Relaxed crystal structures

Be2Sn2AsP3 (C2), relaxed in HSEsol:
{"group": "C2", "cell": {"a": 12.132, "b": 5.408, "c": 5.406, "beta": 116.3}, "sites": [["Be", "4c", 0.1284, 0, 0.387], ["Sn", "4c", 0.1259, 0.5117, 0.872], ["As", "2a", 0, 0.1997, 0], ["P", "2b", 0, 0.808, 0.5], ["P", "4c", 0.2499, 0.256, 0.7005]]}
